Relaxed structures: RaAgSF

Films of RaAgSF with (100) faces were cut to different thicknesses. Each has the bulk's composition, and bare surfaces. Indices refer to the conventional cell of the ordered crystal (P4/nmm). The in-plane lattice was held at the bulk's, and all atoms relaxed.

The (100) surface of RaAgSF (P4/nmm), 4.3 Å film, relaxed in HSE06:
8
Lattice="4.3415 0 0 0 9.5509 0 0 0 15.1376" pbc="T T F"
S 0 1.377 6.43
Ag 2.171 0.091 6.509
F 2.171 5.149 6.508
Ra 0 6.498 7.081
Ra 2.171 3.053 8.056
F 0 4.402 8.63
Ag 0 9.46 8.629
S 2.171 8.174 8.708

The (100) surface of RaAgSF (P4/nmm), 4.3 Å film, relaxed in PBEsol:
8
Lattice="4.2751 0 0 0 9.3716 0 0 0 15.1376" pbc="T T F"
S 0 1.39 6.404
F 2.138 4.994 6.508
Ag 2.138 0.113 6.607
Ra 0 6.375 6.99
Ra 2.138 2.997 8.148
Ag 0 9.258 8.53
F 0 4.378 8.63
S 2.138 7.982 8.733

The (100) surface of RaAgSF (P4/nmm), 4.3 Å film, relaxed in r2SCAN:
8
Lattice="4.3375 0 0 0 9.5286 0 0 0 15.1376" pbc="T T F"
S 0 1.446 6.446
F 2.169 5.066 6.505
Ag 2.169 0.141 6.591
Ra 0 6.456 6.955
Ra 2.169 3.073 8.183
Ag 0 9.388 8.547
F 0 4.462 8.633
S 2.169 8.082 8.691

The (100) surface of RaAgSF (P4/nmm), 6.4 Å film, relaxed in HSE06:
12
Lattice="4.3415 0 0 0 9.5509 0 0 0 17.2752" pbc="T T F"
S 0 0.951 6.251
F 2.171 5.054 6.44
Ra 0 6.55 6.551
Ag 2.171 9.548 6.803
Ag 0 0.591 8.638
Ra 2.171 3.364 8.638
F 0 4.802 8.638
S 2.171 7.583 8.638
Ag 2.171 9.548 10.472
Ra 0 6.55 10.724
F 2.171 5.054 10.836
S 0 0.951 11.025

The (100) surface of RaAgSF (P4/nmm), 6.4 Å film, relaxed in PBEsol:
12
Lattice="4.2751 0 0 0 9.3716 0 0 0 17.2752" pbc="T T F"
S 0 0.886 6.25
F 2.138 4.952 6.451
Ra 0 6.469 6.541
Ag 2.138 9.344 6.904
Ag 0 0.608 8.638
Ra 2.138 3.327 8.638
F 0 4.761 8.638
S 2.138 7.413 8.638
Ag 2.138 9.344 10.372
Ra 0 6.469 10.734
F 2.138 4.952 10.824
S 0 0.886 11.026

The (100) surface of RaAgSF (P4/nmm), 6.4 Å film, relaxed in r2SCAN:
12
Lattice="4.3375 0 0 0 9.5286 0 0 0 17.2752" pbc="T T F"
S 0 0.926 6.238
F 2.169 5.031 6.441
Ra 0 6.548 6.526
Ag 2.169 9.52 6.879
Ag 0 0.619 8.638
Ra 2.169 3.375 8.638
F 0 4.823 8.638
S 2.169 7.537 8.638
Ag 2.169 9.52 10.396
Ra 0 6.548 10.75
F 2.169 5.031 10.834
S 0 0.926 11.037

The (100) surface of RaAgSF (P4/nmm), 8.6 Å film, relaxed in HSE06:
16
Lattice="4.3415 0 0 0 9.5509 0 0 0 19.4128" pbc="T T F"
S 0 1.189 6.42
F 2.171 5.236 6.357
Ra 0 6.651 6.651
Ag 2.171 0.171 6.768
Ra 2.171 3.278 8.358
F 0 4.856 8.557
Ag 0 0.097 8.761
S 2.171 7.754 8.754
S 0 1.797 10.659
Ag 2.171 9.454 10.651
F 2.171 4.694 10.856
Ra 0 6.273 11.055
Ag 0 9.38 12.645
Ra 2.171 2.9 12.762
S 2.171 8.362 12.993
F 0 4.315 13.056

The (100) surface of RaAgSF (P4/nmm), 8.6 Å film, relaxed in PBEsol:
16
Lattice="4.2751 0 0 0 9.3716 0 0 0 19.4128" pbc="T T F"
S 0 0.981 6.38
F 2.138 5.135 6.378
Ra 0 6.583 6.654
Ag 2.138 0.078 6.952
Ra 2.138 3.228 8.363
F 0 4.789 8.562
Ag 0 0.133 8.806
S 2.138 7.52 8.83
S 0 1.851 10.583
Ag 2.138 9.239 10.607
F 2.138 4.583 10.851
Ra 0 6.144 11.05
Ag 0 9.294 12.461
Ra 2.138 2.789 12.759
F 0 4.237 13.035
S 2.138 8.39 13.032

The (100) surface of RaAgSF (P4/nmm), 8.6 Å film, relaxed in r2SCAN:
16
Lattice="4.3375 0 0 0 9.5286 0 0 0 19.4128" pbc="T T F"
F 2.169 5.233 6.346
S 0 1.039 6.368
Ra 0 6.682 6.618
Ag 2.169 0.111 6.911
Ra 2.169 3.304 8.344
F 0 4.867 8.542
Ag 0 0.139 8.801
S 2.169 7.647 8.806
S 0 1.881 10.606
Ag 2.169 9.39 10.611
F 2.169 4.661 10.871
Ra 0 6.225 11.068
Ag 0 9.417 12.502
Ra 2.169 2.846 12.795
S 2.169 8.49 13.045
F 0 4.295 13.067
